Relaxed structures from a DFT study of these cases:
- MoCl5 adsorbed on a full inhibitor layer of butyltrihydroxysilane (bound by Si(nBu)(OH)3 + H* → SiC4H11O2* + H2O; 2.8 per nm²) on amorphous SiO2 with 4.1 OH per nm²
- the reaction [C4H10O2Si]H* + MoCl5 → [C4H10O2Si]MoCl4* + HCl at a full inhibitor layer of butyltrihydroxysilane (bound by Si(nBu)(OH)3 + H* → SiC4H11O2* + H2O; 2.8 per nm²) on amorphous SiO2 with 4.1 OH per nm²
- the reaction O-H* + MoCl5 → O-MoCl4* + HCl at a full inhibitor layer of butyltrihydroxysilane (bound by Si(nBu)(OH)3 + H* → SiC4H11O2* + H2O; 2.8 per nm²) on amorphous SiO2 with 4.1 OH per nm²
- MoCl5 adsorbed on a full inhibitor layer of butyltrihydroxysilane (bound by Si(nBu)(OH)3 + H* → SiC4H11O2* + H2O; 2.8 per nm²), less one molecule per cell, on amorphous SiO2 with 4.1 OH per nm²
- the reaction [C4H10O2Si]H* + MoCl5 → [C4H10O2Si]MoCl4* + HCl at a full inhibitor layer of butyltrihydroxysilane (bound by Si(nBu)(OH)3 + H* → SiC4H11O2* + H2O; 2.8 per nm²), less one molecule per cell, on amorphous SiO2 with 4.1 OH per nm²
- the reaction O-H* + MoCl5 → O-MoCl4* + HCl at a full inhibitor layer of butyltrihydroxysilane (bound by Si(nBu)(OH)3 + H* → SiC4H11O2* + H2O; 2.8 per nm²), less one molecule per cell, on amorphous SiO2 with 4.1 OH per nm²

They can include metastable forms and reference structures, such as a clean host or a free molecule. Learned potentials proposed many of the starting structures, and made any amorphous part.

A slab (C12Cl5H42MoO66Si32, net moment 1 μB), relaxed in r2SCAN+rVV10 with the first 34 atoms held:
158
Lattice="12.0481 0 0 -0.1842 12.0409 0 0 0 27.5" pbc="T T F"
H 6.495 8.504 6
H 1.397 2.37 6.221
H 5.891 4.253 6.189
H 11.44 11.547 6.235
O 0.269 11.591 6.618
O 0.771 2.226 6.933
O 8.161 3.645 7.092
H 10.633 4.226 7.212
Si 6.606 3.958 7.436
Si 6.571 8.685 7.449
Si 0.771 0.764 7.654
O 7.192 10.182 7.743
H 2.94 4.14 7.884
Si 9.444 3.98 8.027
O 5.941 2.668 8.148
O 7.549 7.546 8.092
O 5.076 8.57 8.086
O 2.237 0.405 8.21
O 6.488 5.182 8.481
O 9.145 0.083 8.704
O 11.695 0.874 8.784
O 9.067 5.368 8.81
O 3.884 10.753 8.875
O 9.703 2.679 8.951
Si 7.654 6.183 8.968
Si 7.948 10.878 9
Si 3.326 0.06 9.347
Si 10.2 1.178 9.301
Si 4.285 9.267 9.312
O 8.806 9.659 9.647
O 2.968 8.441 9.835
O 6.863 11.426 10.101
O 5.329 9.28 10.562
O 2.308 11.819 10.685
Si 3.009 4.3 9.335
O 2.996 5.895 9.474
O 4.475 1.165 9.662
Si 5.365 2.519 9.67
O 4.381 3.748 9.986
O 1.799 3.611 10.168
O 7.312 6.464 10.516
Si 2.857 7.028 10.587
O 6.54 2.642 10.808
O 10.31 1.069 10.905
Si 9.202 9.48 11.214
O 1.418 6.821 11.313
O 10.687 10.019 11.464
O 11.732 3.218 11.552
O 4.146 7.03 11.578
Si 1.299 3.309 11.682
O 9.015 7.97 11.741
Si 7.091 11.48 11.702
Si 10.465 2.306 11.941
O 9.058 3.158 11.855
Si 4.976 8.398 11.926
Si 7.592 2.437 12.028
Si 7.664 7.089 11.953
Si 2.015 0.305 12.136
O 7.914 0.861 12.07
O 8.184 10.369 12.105
O 2.003 1.94 12.22
O 0.302 11.887 12.312
O 6.429 7.99 12.511
O 1.621 4.585 12.662
Si 11.454 10.631 12.747
O 5.833 11.27 12.688
Si 1.118 6.13 12.752
O 3.978 9.235 12.875
O 7.963 5.927 13.024
O 0.376 9.414 13.198
O 2.75 11.593 13.231
O 11.617 6.214 13.278
O 10.727 1.804 13.443
O 7.128 2.804 13.54
O 1.877 7.138 13.799
O 10.386 11.208 13.845
H 9.276 3.872 13.964
Si 3.355 10.276 13.956
Si 1.137 8.522 14.315
H 7.913 10.234 14.308
Si 5.931 11.277 14.34
Si 10.299 0.654 14.512
Si 8.397 5.837 14.577
O 4.782 6.248 14.692
H 3.838 6.435 14.7
O 6.178 0.757 14.838
O 8.746 0.991 14.814
O 9.142 4.375 14.778
Si 11.167 6.675 14.791
Si 7.361 1.846 14.863
O 9.584 6.923 14.868
O 2.301 9.461 14.891
O 7.134 10.341 14.864
O 4.543 10.724 14.936
O -0.069 8.001 15.268
O 7.213 6.05 15.602
O 1.61 0.178 15.786
O 11.648 5.483 15.799
O 11.132 0.769 15.859
H 5.46 8.772 15.963
H 2.456 0.465 16.143
Si 5.662 6.379 16.059
O 7.248 2.683 16.22
H 9.718 3.839 16.166
Cl 1.745 3.587 16.402
H 11.288 9.993 16.667
Si 0.315 0.209 16.797
C 5.57 8.072 16.792
H 4.48 3.308 17.128
O 5.18 5.217 17.098
H 7.634 8.641 17.087
H 1.668 9.721 17.347
O 4.816 2.44 17.399
Cl 10.215 3.469 17.368
H 4.626 8.124 17.351
H 6.297 12.03 17.448
Mo 0.329 5.153 17.461
Cl 2.044 6.598 17.532
C 11.738 10.591 17.468
Si 6.42 2.369 17.626
C 6.724 8.536 17.688
H 8.959 0.707 17.846
H 5.775 4.978 17.828
H 1.016 2.029 17.866
O 0.564 1.198 18.06
H 6.494 9.543 18.061
C 0.867 9.826 18.088
C 6.815 0.67 18.241
H 10.945 10.733 18.213
H 0.537 8.81 18.323
Cl 10.905 6.693 18.394
H 7.442 6.683 18.519
C 8.269 0.359 18.625
O 6.844 3.615 18.624
H 7.782 3.822 18.677
H 8.215 11.312 18.67
C 7.014 7.629 18.878
H 6.154 0.463 19.091
H 3.4 9.516 19.18
H 1.803 11.462 19.152
H 6.077 7.373 19.385
H 8.887 8.607 19.36
C 1.45 10.447 19.353
Cl 0.541 4.096 19.458
H 10.831 0.83 19.697
H 8.628 2.04 19.937
C 7.975 8.279 19.865
C 2.591 9.606 19.912
C 8.677 0.946 19.973
H 0.658 10.551 20.103
H 2.254 8.594 20.153
H 7.515 9.158 20.324
C 10.068 0.509 20.409
H 9.938 11.461 20.488
H 7.939 0.642 20.724
H 8.265 7.595 20.664
H 3.012 10.044 20.82
H 10.329 0.925 21.384

A slab (C12Cl4H41MoO66Si32, net moment 1 μB), relaxed in r2SCAN+rVV10 with the first 34 atoms held:
156
Lattice="12.0481 0 0 -0.1842 12.0409 0 0 0 27.5" pbc="T T F"
H 6.495 8.504 6
H 1.397 2.37 6.221
H 5.891 4.253 6.189
H 11.44 11.547 6.235
O 0.269 11.591 6.618
O 0.771 2.226 6.933
O 8.161 3.645 7.092
H 10.633 4.226 7.212
Si 6.606 3.958 7.436
Si 6.571 8.685 7.449
Si 0.771 0.764 7.654
O 7.192 10.182 7.743
H 2.94 4.14 7.884
Si 9.444 3.98 8.027
O 5.941 2.668 8.148
O 7.549 7.546 8.092
O 5.076 8.57 8.086
O 2.237 0.405 8.21
O 6.488 5.182 8.481
O 9.145 0.083 8.704
O 11.695 0.874 8.784
O 9.067 5.368 8.81
O 3.884 10.753 8.875
O 9.703 2.679 8.951
Si 7.654 6.183 8.968
Si 7.948 10.878 9
Si 3.326 0.06 9.347
Si 10.2 1.178 9.301
Si 4.285 9.267 9.312
O 8.806 9.659 9.647
O 2.968 8.441 9.835
O 6.863 11.426 10.101
O 5.329 9.28 10.562
O 2.308 11.819 10.685
Si 3.012 4.297 9.335
O 2.975 5.891 9.486
O 4.473 1.168 9.663
Si 5.368 2.52 9.671
O 4.388 3.755 9.984
O 1.81 3.586 10.162
O 7.304 6.474 10.508
Si 2.848 7.029 10.593
O 6.545 2.64 10.806
O 10.329 1.074 10.904
Si 9.197 9.485 11.218
O 1.414 6.809 11.342
O 10.673 10.033 11.5
O 11.746 3.236 11.555
O 4.143 7.033 11.579
Si 1.315 3.294 11.678
O 9.021 7.971 11.73
Si 7.09 11.489 11.704
O 9.07 3.159 11.84
Si 10.479 2.316 11.936
Si 7.673 7.086 11.947
Si 4.989 8.392 11.923
Si 7.602 2.442 12.025
Si 2.021 0.287 12.142
O 7.926 0.865 12.068
O 8.173 10.368 12.107
O 1.996 1.919 12.222
O 0.326 11.835 12.351
O 6.437 7.986 12.51
O 1.685 4.562 12.658
O 5.832 11.292 12.692
Si 1.166 6.097 12.784
Si 11.435 10.618 12.799
O 4.011 9.215 12.906
O 7.981 5.919 12.995
O 2.784 11.578 13.211
O 0.287 9.354 13.28
O 10.756 1.807 13.43
O 11.694 6.09 13.402
O 7.142 2.82 13.533
O 1.926 7.139 13.799
H 9.289 3.902 13.869
O 10.399 11.235 13.905
Si 3.38 10.276 13.959
Si 1.148 8.492 14.345
H 7.938 10.292 14.34
Si 5.94 11.312 14.345
H 3.914 6.421 14.438
Si 10.324 0.703 14.54
Si 8.426 5.785 14.548
O 4.783 6.022 14.542
O 9.199 4.362 14.711
O 6.204 0.79 14.835
O 8.77 1.023 14.833
O 9.596 6.918 14.839
Si 7.389 1.886 14.871
Si 11.167 6.618 14.857
O 2.294 9.48 14.877
O 7.138 10.368 14.87
O 4.549 10.759 14.944
O 0.014 7.885 15.349
O 7.207 6.007 15.54
O 1.677 0.623 15.572
H 5.524 8.654 15.582
H 2.553 0.849 15.9
O 11.173 0.864 15.883
Si 5.633 6.3 15.908
O 11.483 5.473 16.03
O 7.245 2.711 16.23
H 11.843 10.095 16.294
C 5.423 8.04 16.478
Si 0.487 0.378 16.677
H 4.383 8.16 16.811
O 5.145 5.21 17.024
H 4.495 3.394 17.076
H 7.407 8.534 17.182
C 0.115 10.655 17.178
O 4.771 2.5 17.335
H 2.277 10.404 17.29
H 6.263 0.032 17.412
C 6.375 8.583 17.548
Si 6.372 2.395 17.603
H 1.376 8.95 17.632
H 8.828 0.695 17.746
H 6.164 9.65 17.695
H 5.74 4.999 17.763
Mo 11.434 5.252 17.815
C 1.379 10.034 17.799
Cl 1.523 4.311 17.891
H 11.322 10.573 17.878
O 0.747 1.225 18.032
H 1.02 2.151 17.984
Cl 9.326 6.196 18.026
C 6.69 0.671 18.194
H 8.055 11.215 18.374
C 8.142 0.26 18.485
Cl 10.556 3.347 18.623
O 6.804 3.619 18.625
H 7.725 3.901 18.591
H 6.61 6.842 18.803
C 6.282 7.884 18.898
H 6.067 0.492 19.078
Cl 0.135 6.835 19.225
H 5.235 7.844 19.217
C 1.522 10.291 19.294
H 3.682 10.114 19.353
H 10.74 0.54 19.501
H 1.5 11.368 19.484
H 2.83 8.604 19.678
H 8.172 8.625 19.657
C 2.804 9.684 19.846
H 0.653 9.871 19.814
C 8.6 0.642 19.889
H 8.548 1.73 20.014
C 7.122 8.58 19.96
H 6.778 9.607 20.112
H 9.858 11.09 20.138
C 10.003 0.14 20.201
H 7.89 0.227 20.613
H 7.073 8.065 20.92
H 2.907 9.857 20.919
H 10.317 0.424 21.207

A slab (C12H42O66Si32), relaxed in r2SCAN+rVV10 with the first 34 atoms held:
152
Lattice="12.0481 0 0 -0.1842 12.0409 0 0 0 30" pbc="T T F"
H 6.495 8.504 6
H 1.397 2.37 6.221
H 5.891 4.253 6.189
H 11.44 11.547 6.235
O 0.269 11.591 6.618
O 0.771 2.226 6.933
O 8.161 3.645 7.092
H 10.633 4.226 7.212
Si 6.606 3.958 7.436
Si 6.571 8.685 7.449
Si 0.771 0.764 7.654
O 7.192 10.182 7.744
H 2.94 4.14 7.884
Si 9.444 3.98 8.027
O 5.941 2.668 8.148
O 7.549 7.546 8.092
O 5.076 8.57 8.086
O 2.237 0.405 8.21
O 6.488 5.182 8.481
O 9.145 0.083 8.704
O 11.695 0.874 8.784
O 9.067 5.368 8.81
O 3.884 10.753 8.875
O 9.703 2.679 8.951
Si 7.654 6.183 8.968
Si 7.948 10.878 9.001
Si 3.326 0.06 9.346
Si 10.2 1.178 9.301
Si 4.285 9.267 9.312
O 8.806 9.659 9.647
O 2.968 8.441 9.835
O 6.863 11.426 10.101
O 5.329 9.28 10.562
O 2.308 11.819 10.685
Si 3.02 4.299 9.331
O 3.012 5.893 9.489
O 4.466 1.167 9.659
Si 5.365 2.515 9.667
O 4.39 3.752 9.986
O 1.815 3.584 10.149
O 7.299 6.47 10.511
Si 2.842 7.029 10.593
O 6.525 2.615 10.803
O 10.342 1.104 10.899
Si 9.181 9.481 11.219
O 1.406 6.789 11.31
O 11.719 3.301 11.513
O 10.659 10.025 11.489
O 4.126 7.043 11.613
Si 1.284 3.319 11.656
O 9.007 7.97 11.733
Si 7.093 11.503 11.708
O 9.025 3.182 11.759
Si 10.443 2.386 11.898
Si 4.989 8.411 11.926
Si 7.595 2.443 12.013
Si 7.687 7.055 11.958
Si 1.99 0.287 12.13
O 7.956 0.867 12.057
O 8.146 10.352 12.107
O 1.928 1.926 12.238
O 0.308 11.813 12.344
O 6.412 7.922 12.529
O 1.692 4.564 12.649
O 5.838 11.342 12.715
Si 1.16 6.112 12.775
Si 11.407 10.602 12.796
O 4.007 9.261 12.884
O 8.057 5.886 12.981
O 0.241 9.353 13.315
O 2.729 11.618 13.261
O 10.768 1.831 13.363
H 4.68 5.964 13.391
O 11.707 6.095 13.388
O 7.078 2.782 13.509
O 1.928 7.177 13.752
O 10.352 11.246 13.867
Si 3.357 10.287 13.962
O 4.981 5.394 14.103
Si 1.115 8.474 14.363
H 7.941 10.308 14.384
Si 5.936 11.325 14.372
Si 10.329 0.731 14.454
Si 8.528 5.661 14.517
O 9.231 4.199 14.6
O 8.79 1.047 14.816
H 1.345 2.745 14.766
O 6.231 0.785 14.923
Si 7.402 1.899 14.855
Si 11.261 6.474 14.941
O 9.667 6.766 14.932
O 2.259 9.501 14.873
O 7.115 10.344 14.876
O 4.534 10.765 14.94
O 0.032 7.834 15.383
H 9.594 3.997 15.48
O 7.256 5.831 15.48
Si 5.617 5.947 15.498
H 5.796 8.358 15.451
O 0.938 2.946 15.614
O 11.278 0.891 15.728
H 0.12 4.538 15.806
H 4.148 7.88 15.847
O 11.587 5.301 15.992
C 5.201 7.653 16.041
H 2.307 0.182 16.183
O 7.278 2.771 16.191
H 4.801 4.042 16.341
Si 0.396 1.691 16.561
O 5.084 4.903 16.66
H 0.224 10.763 16.872
C 1.681 0.461 17.039
H 7.835 12.007 17.165
O 9.444 3.646 17.405
H 8.499 9.6 17.408
H 2.502 9.939 17.401
H 9.623 0.559 17.54
C 5.505 7.853 17.537
H 6.257 9.867 17.539
H 4.515 9.759 17.569
C 0.834 11.252 17.641
Si 7.903 3.049 17.682
H 9.601 4.554 17.685
H 10.16 10.121 17.681
H 2.355 0.921 17.77
H 10.973 2.822 17.805
H 6.502 7.464 17.779
O 11.824 2.356 17.891
H 6.294 4.56 17.922
C 8.664 0.288 17.991
H 0.536 8.505 18.02
C 5.423 9.31 17.979
H 4.798 7.256 18.125
C 9.209 9.913 18.178
C 1.822 10.241 18.202
O 7.042 4.189 18.429
H 0.135 11.551 18.431
C 8.04 1.504 18.685
C 1.133 9.012 18.781
H 9.367 9.069 18.853
C 8.702 11.143 18.922
H 7.035 1.254 19.044
H 2.44 10.723 18.968
H 1.856 8.293 19.171
H 7.764 10.907 19.434
C 5.428 9.452 19.494
H 8.616 1.759 19.584
H 0.462 9.288 19.599
H 9.415 11.429 19.704
H 5.389 10.498 19.804
H 4.564 8.945 19.932
H 6.325 9.006 19.931

A slab (C12H42O66Si32), relaxed in r2SCAN+rVV10 with the first 34 atoms held:
152
Lattice="12.0481 0 0 -0.1842 12.0409 0 0 0 30" pbc="T T F"
H 6.495 8.504 6
H 1.397 2.37 6.221
H 5.891 4.253 6.189
H 11.44 11.547 6.235
O 0.269 11.591 6.618
O 0.771 2.226 6.933
O 8.161 3.645 7.092
H 10.633 4.226 7.212
Si 6.606 3.958 7.436
Si 6.571 8.685 7.449
Si 0.771 0.764 7.654
O 7.192 10.182 7.744
H 2.94 4.14 7.884
Si 9.444 3.98 8.027
O 5.941 2.668 8.148
O 7.549 7.546 8.092
O 5.076 8.57 8.086
O 2.237 0.405 8.21
O 6.488 5.182 8.481
O 9.145 0.083 8.704
O 11.695 0.874 8.784
O 9.067 5.368 8.81
O 3.884 10.753 8.875
O 9.703 2.679 8.951
Si 7.654 6.183 8.968
Si 7.948 10.878 9.001
Si 3.326 0.06 9.346
Si 10.2 1.178 9.301
Si 4.285 9.267 9.312
O 8.806 9.659 9.647
O 2.968 8.441 9.835
O 6.863 11.426 10.101
O 5.329 9.28 10.562
O 2.308 11.819 10.685
Si 3.021 4.307 9.329
O 3.01 5.901 9.492
O 4.469 1.166 9.659
Si 5.365 2.516 9.669
O 4.384 3.75 9.988
O 1.801 3.61 10.139
O 7.301 6.469 10.511
Si 2.84 7.032 10.601
O 6.531 2.619 10.803
O 10.352 1.106 10.9
Si 9.194 9.479 11.214
O 1.41 6.785 11.337
O 11.727 3.307 11.534
O 10.68 10.014 11.469
Si 1.294 3.324 11.647
O 4.125 7.047 11.616
O 9.016 7.969 11.727
Si 7.103 11.502 11.706
O 9.038 3.179 11.769
Si 10.456 2.38 11.909
Si 4.995 8.409 11.929
Si 7.605 2.445 12.011
Si 7.689 7.061 11.955
Si 2.007 0.291 12.136
O 7.963 0.869 12.051
O 8.165 10.358 12.105
O 1.95 1.931 12.196
O 0.325 11.812 12.351
O 6.426 7.942 12.522
O 1.715 4.556 12.66
O 5.853 11.342 12.718
Si 1.181 6.103 12.805
Si 11.432 10.588 12.777
O 4.023 9.25 12.903
O 8.059 5.899 12.985
O 2.765 11.608 13.232
O 0.27 9.336 13.29
O 10.785 1.817 13.376
O 7.099 2.775 13.514
O 11.751 6.055 13.473
H 4.485 5.972 13.574
O 1.958 7.175 13.772
O 10.361 11.217 13.842
Si 3.375 10.297 13.964
O 5.1 5.453 14.098
H 7.919 10.241 14.336
Si 10.345 0.693 14.445
Si 1.142 8.486 14.362
Si 5.949 11.319 14.373
H 1.637 2.445 14.513
Si 8.546 5.713 14.518
O 9.257 4.255 14.602
O 8.811 1.027 14.814
O 6.255 0.776 14.933
Si 7.427 1.884 14.851
O 9.675 6.843 14.893
O 2.271 9.521 14.881
O 7.126 10.333 14.874
O 4.548 10.77 14.947
Si 11.258 6.522 14.985
O 1.726 1.718 15.134
O 0.062 7.865 15.395
H 9.582 4.005 15.482
O 7.296 5.891 15.511
Si 5.657 5.966 15.542
H 5.73 8.378 15.532
O 11.278 0.812 15.743
H 4.087 7.81 15.772
O 11.457 5.421 16.141
C 5.126 7.644 16.076
O 7.329 2.767 16.188
H 0.002 4.655 16.195
Si 0.625 1.471 16.307
H 5.022 3.992 16.365
O 5.159 4.887 16.691
H 1.545 11.473 16.844
O 0.206 2.932 16.935
H 7.652 11.993 17.122
H 11.327 2.989 17.233
H 8.056 9.516 17.315
O 9.57 3.516 17.381
C 1.377 0.26 17.471
H 9.498 0.372 17.464
H 4.01 9.638 17.54
H 9.765 9.878 17.516
H 5.722 9.985 17.542
H 9.747 4.436 17.614
C 5.257 7.887 17.587
Si 8.002 3.004 17.666
H 1.716 9.488 17.744
C 8.528 0.19 17.937
H 2.278 0.693 17.918
H 6.456 4.579 17.939
H 6.267 7.624 17.927
C 4.963 9.33 17.984
H 4.574 7.217 18.121
C 8.823 9.75 18.058
H 11.365 11.435 18.107
H 0.081 8.996 18.175
O 7.217 4.199 18.417
C 1.031 9.348 18.583
C 0.253 11.778 18.562
C 8.05 1.451 18.666
H 8.933 8.886 18.716
C 8.461 11.008 18.839
H 7.042 1.288 19.066
H 0.168 0.562 19.231
H 1.442 8.551 19.206
C 0.843 10.631 19.384
H 7.512 10.857 19.365
H 8.684 1.646 19.54
C 4.917 9.518 19.494
H 9.213 11.201 19.614
H 4.764 10.565 19.766
H 1.801 10.949 19.81
H 4.104 8.937 19.935
H 5.848 9.186 19.96
H 0.18 10.429 20.231

A slab (C12Cl5H42MoO66Si32, net moment 1 μB), relaxed in r2SCAN+rVV10 with the first 34 atoms held:
158
Lattice="12.0481 0 0 -0.1842 12.0409 0 0 0 27.5" pbc="T T F"
H 6.495 8.504 6
H 1.397 2.37 6.221
H 5.891 4.253 6.189
H 11.44 11.547 6.235
O 0.269 11.591 6.618
O 0.771 2.226 6.933
O 8.161 3.645 7.092
H 10.633 4.226 7.212
Si 6.606 3.958 7.436
Si 6.571 8.685 7.449
Si 0.771 0.764 7.654
O 7.192 10.182 7.743
H 2.94 4.14 7.884
Si 9.444 3.98 8.027
O 5.941 2.668 8.148
O 7.549 7.546 8.092
O 5.076 8.57 8.086
O 2.237 0.405 8.21
O 6.488 5.182 8.481
O 9.145 0.083 8.704
O 11.695 0.874 8.784
O 9.067 5.368 8.81
O 3.884 10.753 8.875
O 9.703 2.679 8.951
Si 7.654 6.183 8.968
Si 7.948 10.878 9
Si 3.326 0.06 9.347
Si 10.2 1.178 9.301
Si 4.285 9.267 9.312
O 8.806 9.659 9.647
O 2.968 8.441 9.835
O 6.863 11.426 10.101
O 5.329 9.28 10.562
O 2.308 11.819 10.685
Si 3.02 4.311 9.33
O 3.015 5.906 9.474
O 4.477 1.164 9.661
Si 5.368 2.516 9.673
O 4.386 3.749 9.988
O 1.799 3.633 10.148
O 7.284 6.484 10.501
Si 2.84 7.028 10.592
O 6.538 2.627 10.82
O 10.34 1.088 10.9
Si 9.192 9.483 11.22
O 1.403 6.791 11.317
O 11.743 3.273 11.534
O 10.665 10.034 11.5
O 4.126 7.039 11.595
Si 1.314 3.324 11.664
O 9.005 7.968 11.726
Si 7.094 11.488 11.708
O 9.062 3.167 11.845
Si 10.488 2.34 11.914
Si 7.653 7.095 11.938
Si 4.97 8.401 11.923
O 7.97 0.853 12.043
Si 7.606 2.419 12.028
Si 2.015 0.305 12.135
O 8.157 10.351 12.111
O 2.003 1.936 12.156
O 0.322 11.84 12.335
O 6.409 7.975 12.523
O 1.698 4.576 12.66
O 5.851 11.346 12.731
Si 1.149 6.114 12.782
Si 11.451 10.609 12.789
O 4.003 9.248 12.892
O 7.948 5.918 12.977
O 2.76 11.6 13.231
O 0.298 9.354 13.273
O 10.778 1.824 13.399
O 11.693 6.111 13.401
O 7.145 2.741 13.55
H 9.293 3.905 13.707
O 1.932 7.164 13.766
O 10.434 11.234 13.911
Si 3.363 10.285 13.96
H 4.003 5.241 14.38
Si 1.134 8.478 14.353
H 7.938 10.253 14.428
Si 5.945 11.298 14.388
Si 10.403 0.713 14.508
O 4.958 5.163 14.474
Si 8.484 5.757 14.493
O 9.222 4.316 14.578
O 9.607 6.888 14.831
O 8.85 0.981 14.851
Si 7.465 1.843 14.894
Si 11.19 6.55 14.924
O 2.272 9.497 14.884
O 7.091 10.273 14.884
O 4.535 10.761 14.947
O 6.285 0.748 14.963
O 1.672 1.541 14.963
H 2.576 1.838 15.131
O 0.02 7.869 15.362
O 7.265 5.896 15.534
Si 5.655 5.896 15.735
H 5.645 8.287 15.652
O 11.349 0.909 15.792
H 4.008 7.676 15.833
O 11.361 5.389 16.032
O 7.434 2.736 16.224
C 5.033 7.558 16.199
Si 0.83 1.15 16.302
H 0.204 5.313 16.426
H 2.049 11.268 16.623
H 10.237 3.91 16.719
Cl 2.252 5.23 16.712
H 11.738 10.313 16.793
H 4.874 4.058 17.099
O 5.504 4.846 17.087
C 1.276 11.733 17.246
H 7.638 11.925 17.155
Cl 3.865 2.367 17.336
O 0.901 2.503 17.288
O 9.908 3.206 17.301
H 7.748 9.427 17.408
H 9.528 0.09 17.5
H 3.817 9.59 17.531
Si 8.362 2.869 17.571
H 6.361 4.612 17.634
H 5.522 9.962 17.585
C 5.077 7.86 17.704
H 1.618 9.024 17.685
H 9.484 9.576 17.658
C 0.247 10.677 17.666
C 8.538 0.051 17.967
C 4.755 9.315 18.024
H 1.989 0.059 18.131
H 6.068 7.619 18.113
H 11.402 8.021 18.066
H 4.367 7.205 18.22
C 8.517 9.581 18.168
O 7.576 4.183 18.269
H 11.55 11.128 18.332
Mo 1.901 3.506 18.445
C 0.911 9.5 18.374
C 8.233 1.388 18.657
H 8.503 8.727 18.849
C -0.075 8.461 18.886
C 8.298 10.894 18.908
H 8.016 4.688 18.956
H 7.219 1.362 19.075
H 1.511 9.886 19.206
Cl 0.17 4.712 19.323
H 0.442 7.648 19.397
H 7.327 10.882 19.414
H 8.912 1.533 19.506
C 4.647 9.562 19.521
H 11.263 8.906 19.589
Cl 3.532 4.619 19.652
H 4.429 10.609 19.741
H 9.053 11.015 19.693
H 3.852 8.954 19.959
H 5.578 9.299 20.032
Cl 1.764 1.911 20.106

A slab (C12Cl4H41MoO66Si32, net moment 1 μB), relaxed in r2SCAN+rVV10 with the first 34 atoms held:
156
Lattice="12.0481 0 0 -0.1842 12.0409 0 0 0 27.5" pbc="T T F"
H 6.495 8.504 6
H 1.397 2.37 6.221
H 5.891 4.253 6.189
H 11.44 11.547 6.235
O 0.269 11.591 6.618
O 0.771 2.226 6.933
O 8.161 3.645 7.092
H 10.633 4.226 7.212
Si 6.606 3.958 7.436
Si 6.571 8.685 7.449
Si 0.771 0.764 7.654
O 7.192 10.182 7.743
H 2.94 4.14 7.884
Si 9.444 3.98 8.027
O 5.941 2.668 8.148
O 7.549 7.546 8.092
O 5.076 8.57 8.086
O 2.237 0.405 8.21
O 6.488 5.182 8.481
O 9.145 0.083 8.704
O 11.695 0.874 8.784
O 9.067 5.368 8.81
O 3.884 10.753 8.875
O 9.703 2.679 8.951
Si 7.654 6.183 8.968
Si 7.948 10.878 9
Si 3.326 0.06 9.347
Si 10.2 1.178 9.301
Si 4.285 9.267 9.312
O 8.806 9.659 9.647
O 2.968 8.441 9.835
O 6.863 11.426 10.101
O 5.329 9.28 10.562
O 2.308 11.819 10.685
Si 3.028 4.308 9.331
O 3.038 5.902 9.48
O 4.476 1.163 9.661
Si 5.373 2.512 9.674
O 4.39 3.744 9.991
O 1.806 3.627 10.151
O 7.291 6.478 10.506
Si 2.85 7.028 10.593
O 6.541 2.628 10.819
O 10.339 1.079 10.899
Si 9.191 9.48 11.215
O 1.412 6.781 11.305
O 11.729 3.262 11.522
O 10.676 10.016 11.466
O 4.128 7.045 11.616
Si 1.297 3.321 11.657
O 9.01 7.968 11.725
Si 7.097 11.491 11.711
Si 10.479 2.329 11.917
O 9.063 3.163 11.85
Si 7.667 7.084 11.947
Si 4.981 8.415 11.927
O 7.976 0.856 12.03
Si 7.603 2.42 12.034
Si 2.006 0.297 12.134
O 8.16 10.351 12.107
O 1.967 1.933 12.192
O 0.315 11.827 12.33
O 6.411 7.961 12.524
O 1.657 4.565 12.668
O 5.856 11.361 12.738
Si 1.137 6.116 12.77
Si 11.446 10.586 12.763
O 4.009 9.257 12.894
O 7.984 5.923 12.991
O 2.744 11.598 13.233
O 11.667 6.156 13.347
O 0.297 9.34 13.258
O 10.786 1.799 13.4
O 7.147 2.746 13.551
H 4.586 5.92 13.624
H 9.262 3.897 13.723
O 1.927 7.155 13.76
O 10.4 11.195 13.862
Si 3.363 10.293 13.963
O 4.914 5.325 14.304
Si 1.135 8.474 14.345
Si 5.94 11.328 14.4
Si 10.355 0.663 14.471
Si 8.48 5.755 14.53
H 7.946 10.307 14.479
O 9.266 4.33 14.585
O 8.809 0.938 14.795
H 1.755 2.438 14.83
Si 7.459 1.858 14.911
Si 11.211 6.538 14.9
O 9.627 6.865 14.888
O 2.265 9.5 14.875
O 7.081 10.301 14.898
O 4.528 10.779 14.947
O 6.261 0.777 14.98
O 1.747 1.534 15.156
O 0.028 7.864 15.36
O 7.244 5.893 15.528
H 5.667 8.351 15.547
Si 5.608 5.924 15.657
H 4.019 7.776 15.741
O 11.284 0.8 15.775
O 11.547 5.318 15.905
C 5.047 7.63 16.092
O 7.502 2.758 16.213
Si 0.729 1.081 16.335
H 0.239 5.43 16.532
H 10.182 3.84 16.63
H 2.032 11.262 16.653
H 11.751 10.228 16.778
O 5.321 4.865 16.88
H 7.878 0.012 17.205
H 4.417 4.794 17.205
O 9.937 3.209 17.324
C 1.232 11.69 17.267
O 0.615 2.413 17.35
H 3.837 9.648 17.482
H 7.77 9.576 17.498
H 5.542 10.031 17.522
Si 8.325 3.021 17.625
C 5.115 7.923 17.599
H 9.539 0.27 17.692
H 1.631 8.965 17.692
C 0.231 10.598 17.664
H 6.843 4.628 17.943
Cl 1.75 5.119 17.934
H 9.485 9.726 17.854
H 6.112 7.678 17.986
H 11.393 7.96 18.047
C 4.784 9.368 17.955
C 8.514 0.208 18.076
H 4.419 7.261 18.128
H 1.916 0.039 18.162
O 7.729 4.387 18.262
C 8.489 9.735 18.304
H 11.509 11.023 18.317
C 0.908 9.43 18.374
C 8.114 1.543 18.714
Mo 0.466 3.288 18.906
C -0.076 8.382 18.872
H 7.058 1.51 19.011
H 8.43 8.881 18.983
C 8.225 11.055 19.018
H 1.493 9.819 19.215
H 0.443 7.559 19.367
C 4.697 9.58 19.46
H 7.226 11.042 19.467
H 8.679 1.707 19.638
H 11.264 8.814 19.584
H 4.491 10.623 19.71
Cl 11.145 4.81 19.822
H 8.93 11.187 19.847
Cl 11.442 1.531 19.933
H 3.901 8.969 19.893
H 5.631 9.297 19.95
Cl 2.262 2.929 20.199
